Relaxed structures from a DFT study of an adlayer of EtCp on Al-terminated RuAl(100)

They can include metastable forms and reference structures, such as a clean host or a free molecule. Learned potentials proposed many of the starting structures, and made any amorphous part.

A slab (Al48C28H36Ru36), relaxed in rev-vdW-DF2 with the first 48 atoms held:
148
Lattice="10.7907 0 0 -4.1503 9.9606 0 0 0 30" pbc="T T F"
Al 0 0 6
Al 4.15 0.83 6
Al 8.3 1.66 6
Al 1.66 2.49 6
Al 5.81 3.32 6
Al -0.83 4.15 6
Al 3.32 4.98 6
Al 7.471 5.81 6
Al 0.83 6.64 6
Al 4.98 7.471 6
Al -1.66 8.3 6
Al 2.49 9.131 6
Ru 2.075 0.415 7.496
Ru 6.225 1.245 7.496
Ru -0.415 2.075 7.496
Ru 3.735 2.905 7.496
Ru 7.886 3.735 7.496
Ru 1.245 4.565 7.496
Ru 5.395 5.395 7.496
Ru -1.245 6.225 7.496
Ru 2.905 7.056 7.496
Ru 7.055 7.886 7.496
Ru 0.415 8.716 7.496
Ru 4.565 9.546 7.496
Al 0 0 8.993
Al 4.15 0.83 8.993
Al 8.3 1.66 8.993
Al 1.66 2.49 8.993
Al 5.81 3.32 8.993
Al -0.83 4.15 8.993
Al 3.32 4.98 8.993
Al 7.471 5.81 8.993
Al 0.83 6.64 8.993
Al 4.98 7.471 8.993
Al -1.66 8.3 8.993
Al 2.49 9.131 8.993
Ru 2.075 0.415 10.489
Ru 6.225 1.245 10.489
Ru -0.415 2.075 10.489
Ru 3.735 2.905 10.489
Ru 7.886 3.735 10.489
Ru 1.245 4.565 10.489
Ru 5.395 5.395 10.489
Ru -1.245 6.225 10.489
Ru 2.905 7.056 10.489
Ru 7.055 7.886 10.489
Ru 0.415 8.716 10.489
Ru 4.565 9.546 10.489
Al 4.159 0.838 12.009
Al 8.278 1.671 11.977
Al 1.686 2.478 11.971
Al 5.805 3.321 11.989
Al -0.833 4.161 11.971
Al 3.329 4.98 12
Al 7.469 5.814 11.992
Al 0.823 6.649 11.983
Al 4.977 7.468 11.974
Al -1.657 8.283 11.994
Al 2.47 9.134 11.985
Al -4.138 9.945 11.963
Ru -0.419 2.064 13.432
Ru 6.241 1.251 13.548
Ru 7.893 3.763 13.533
Ru 1.252 4.56 13.512
Ru -1.247 6.188 13.549
Ru 2.9 7.06 13.518
Ru 7.055 7.885 13.505
Ru 4.548 9.569 13.512
Ru 2.108 0.376 13.556
Ru 3.728 2.914 13.553
Ru 5.399 5.403 13.552
Ru 0.38 8.725 13.554
Al -0.007 0.023 14.772
Al 1.622 2.461 14.767
Al 5.818 3.321 14.805
Al 0.836 6.634 14.804
Al 4.963 7.5 14.781
Al 2.467 9.144 14.839
Al 8.354 1.694 14.907
Al -0.795 4.073 14.871
Al 4.193 0.869 14.997
Al 3.306 5.021 14.979
Al 7.488 5.84 14.956
Al -1.677 8.212 14.96
H 6.462 6.782 16.905
C 8.792 2.113 17.018
H 2.913 3.921 17.048
H 1.223 8.636 17.03
H -2.77 8.858 16.959
H 3.204 0.233 17.084
C 4.228 0.626 17.088
H 7.702 2.188 17.127
C -1.125 3.274 17.088
H -1.483 4.311 17.093
C 3.085 5.003 17.082
C 7.536 6.686 17.105
C -2.36 7.851 17.104
H 0.943 5.722 17.337
C 1.183 9.675 17.354
C 2.009 5.877 17.526
C 9.528 1.034 17.603
H 9.15 0.021 17.748
C 0.083 2.865 17.681
H 5.258 5.031 17.662
C 4.283 5.515 17.72
C 4.51 1.795 17.903
H 0.922 3.518 17.921
C 0 1.486 18.016
H 3.845 2.643 18.047
C 8.013 5.809 18.112
C -1.383 7.595 18.106
C 6.229 0.336 18.205
C 2.555 6.869 18.321
H 7.54 4.868 18.39
C 3.97 6.664 18.44
H -0.584 8.278 18.394
H 1.993 0.858 18.571
C 5.72 1.632 18.559
H 3.015 9.873 18.564
C -1.611 6.343 18.703
H 5.765 7.827 18.748
H 2.01 7.674 18.81
C 0.953 0.756 18.916
H -3.43 9.641 18.917
H 7.365 2.81 19.27
C 4.881 7.486 19.312
H 0.152 5.325 19.399
C 6.33 2.562 19.563
H 5.761 3.507 19.574
H 4.346 8.395 19.636
C -0.783 5.746 19.808
H 9.099 3.776 20.014
H 5.945 5.837 20.265
C 0.87 1.289 20.356
H 1.136 2.357 20.398
H -0.458 6.567 20.471
C -1.493 4.669 20.626
C 5.362 6.724 20.555
H -0.15 1.181 20.755
H 1.561 0.74 21.014
H 6.944 1.03 20.996
C 6.36 1.964 20.976
H 8.337 5.032 21.024
H 4.509 6.384 21.161
H 6.005 7.359 21.184
H 5.343 1.73 21.322
H -0.87 4.351 21.474
H 6.818 2.664 21.691

A slab (Al48C28H36Ru36), relaxed in rev-vdW-DF2 with the first 48 atoms held:
148
Lattice="10.7907 0 0 -4.1503 9.9606 0 0 0 30" pbc="T T F"
Al 0 0 6
Al 4.15 0.83 6
Al 8.3 1.66 6
Al 1.66 2.49 6
Al 5.81 3.32 6
Al -0.83 4.15 6
Al 3.32 4.98 6
Al 7.471 5.81 6
Al 0.83 6.64 6
Al 4.98 7.471 6
Al -1.66 8.3 6
Al 2.49 9.131 6
Ru 2.075 0.415 7.496
Ru 6.225 1.245 7.496
Ru -0.415 2.075 7.496
Ru 3.735 2.905 7.496
Ru 7.886 3.735 7.496
Ru 1.245 4.565 7.496
Ru 5.395 5.395 7.496
Ru -1.245 6.225 7.496
Ru 2.905 7.056 7.496
Ru 7.055 7.886 7.496
Ru 0.415 8.716 7.496
Ru 4.565 9.546 7.496
Al 0 0 8.993
Al 4.15 0.83 8.993
Al 8.3 1.66 8.993
Al 1.66 2.49 8.993
Al 5.81 3.32 8.993
Al -0.83 4.15 8.993
Al 3.32 4.98 8.993
Al 7.471 5.81 8.993
Al 0.83 6.64 8.993
Al 4.98 7.471 8.993
Al -1.66 8.3 8.993
Al 2.49 9.131 8.993
Ru 2.075 0.415 10.489
Ru 6.225 1.245 10.489
Ru -0.415 2.075 10.489
Ru 3.735 2.905 10.489
Ru 7.886 3.735 10.489
Ru 1.245 4.565 10.489
Ru 5.395 5.395 10.489
Ru -1.245 6.225 10.489
Ru 2.905 7.056 10.489
Ru 7.055 7.886 10.489
Ru 0.415 8.716 10.489
Ru 4.565 9.546 10.489
Al 4.141 0.833 12.008
Al 8.281 1.678 11.972
Al 1.68 2.467 11.974
Al 5.81 3.324 11.986
Al -0.837 4.158 11.965
Al 3.34 4.974 11.996
Al 7.462 5.826 12.004
Al 0.821 6.65 11.974
Al 4.988 7.455 11.974
Al -1.669 8.295 11.996
Al 2.471 9.126 11.973
Al -4.124 9.955 11.982
Ru -0.428 2.064 13.45
Ru 6.236 1.238 13.522
Ru 3.733 2.899 13.546
Ru 7.891 3.768 13.549
Ru 1.261 4.564 13.495
Ru -1.255 6.202 13.534
Ru 2.901 7.043 13.511
Ru 7.048 7.919 13.543
Ru 0.38 8.724 13.539
Ru 4.566 9.554 13.47
Ru 2.092 0.377 13.604
Ru 5.407 5.396 13.561
Al 1.626 2.477 14.753
Al 5.816 3.303 14.798
Al -0.793 4.104 14.807
Al 0.831 6.636 14.794
Al 4.958 7.492 14.775
Al 2.473 9.12 14.789
Al 10.752 0.078 14.935
Al 8.325 1.667 14.853
Al -1.664 8.223 14.939
Al 4.219 0.85 15.018
Al 3.316 5.002 14.981
Al 7.487 5.862 14.992
H 7.96 0.282 16.964
C 8.814 0.95 16.995
H 2.929 3.798 17.017
H 6.451 6.764 16.985
H -2.646 8.769 16.961
C 4.404 0.62 17.093
C 3.067 4.885 17.065
C 7.531 6.596 17.091
H 1.176 8.51 17.119
H 3.354 0.299 17.157
C 10.185 0.524 17.197
C 8.752 2.334 17.23
H 7.844 2.932 17.214
C -2.344 7.74 17.179
H 0.895 5.502 17.312
H 2.214 2.006 17.47
C 1.948 5.694 17.533
C 1.218 9.542 17.46
H 6.282 9.467 17.517
C -0.736 2.79 17.579
C 0.111 1.674 17.657
H 5.233 4.995 17.69
C 4.23 5.416 17.756
C 4.779 1.763 17.924
H -0.484 3.807 17.872
H 4.25 2.712 17.981
C 8.004 5.659 18.066
C -1.375 7.431 18.148
C 1.489 1.655 18.227
H 7.522 4.711 18.308
C 6.226 0.082 18.419
H 1.771 0.611 18.442
C 2.435 6.667 18.383
C 3.861 6.514 18.517
H -0.567 8.094 18.459
C 5.872 1.447 18.706
C -1.636 6.146 18.692
H 1.841 7.422 18.893
H 2.898 9.504 18.891
H 4.794 8.394 19.005
H 1.531 3.57 19.284
H 5.779 6.972 19.343
C 4.747 7.357 19.389
C 1.657 2.498 19.494
H 7.601 2.348 19.611
H 0.163 5.356 19.578
H 6.126 3.334 19.675
C 6.507 2.302 19.762
C -0.898 5.511 19.836
H 2.663 2.356 19.915
H -1.324 4.514 20.035
H 0.916 2.207 20.254
C 4.277 7.395 20.849
H -0.517 7.356 20.948
H 3.26 7.808 20.933
C -0.967 6.365 21.111
C 6.226 1.774 21.177
H 6.611 0.75 21.299
H 4.259 6.382 21.277
H 5.144 1.75 21.377
H -2.011 6.519 21.424
H 4.945 8.018 21.462
H 6.704 2.408 21.938
H -0.425 5.881 21.937
